Relaxed structures: AuSn with Pd on 5 of 10 Au sites and In on 2 of 10 Sn sites

The cell and atoms relaxed within their starting symmetry. The learned potential PET-MAD chose the sites of any additives.

The crystal (Au5In2Pd5Sn8), relaxed in r2SCAN:
{"group": "P-1", "cell": {"a": 7.017, "b": 7.216, "c": 9.168, "alpha": 66.83, "beta": 84.9, "gamma": 89.95}, "sites": [["Au", "1a", 0, 0, 0], ["Au", "2i", 0.1982, 0.5963, 0.8015], ["Au", "2i", 0.3961, 0.2011, 0.604], ["In", "2i", 0.4453, 0.1859, 0.2987], ["Pd", "1e", 0.5, 0.5, 0], ["Pd", "2i", 0.1005, 0.3043, 0.3999], ["Pd", "2i", 0.2978, 0.9029, 0.202], ["Sn", "2i", 0.0418, 0.9844, 0.6923], ["Sn", "2i", 0.1628, 0.615, 0.1056], ["Sn", "2i", 0.244, 0.5897, 0.4937], ["Sn", "2i", 0.3625, 0.212, 0.9093]]}
